Relaxed crystal structures

MgV4O10 (P-1), relaxed in HSE06:
{"group": "P-1", "cell": {"a": 4.967, "b": 5.291, "c": 7.744, "alpha": 101.7, "beta": 107.99, "gamma": 100.32}, "sites": [["Mg", "1a", 0, 0, 0], ["V", "2i", 0.1523, 0.5939, 0.2068], ["V", "2i", 0.3369, 0.7752, 0.6828], ["O", "2i", 0.0635, 0.7476, 0.781], ["O", "2i", 0.1402, 0.3528, 0.9512], ["O", "2i", 0.1903, 0.7661, 0.4513], ["O", "2i", 0.3894, 0.9422, 0.1911], ["O", "2i", 0.4836, 0.5204, 0.6998]]}

MgV4O10 (Amm2), relaxed in HSE06:
{"group": "Amm2", "cell": {"a": 11.147, "b": 3.593, "c": 10.123}, "sites": [["Mg", "2a", 0, 0, 0], ["V", "4c", 0.1505, 0, 0.3062], ["V", "4c", 0.3515, 0, 0.8993], ["O", "2a", 0, 0, 0.4067], ["O", "2b", 0.5, 0, 0.8362], ["O", "4c", 0.1212, 0, 0.1502], ["O", "4c", 0.1739, 0, 0.8691], ["O", "4c", 0.3199, 0, 0.3516], ["O", "4c", 0.3667, 0, 0.0507]]}

Sc3GaO6 (Ia-3), relaxed in r2SCAN+U:
{"group": "Ia-3", "cell": {"a": 9.699}, "sites": [["Sc", "24d", 0.9618, 0, 0.25], ["Ga", "8b", 0.25, 0.25, 0.25], ["O", "48e", 0.3873, 0.1596, 0.3796]]}
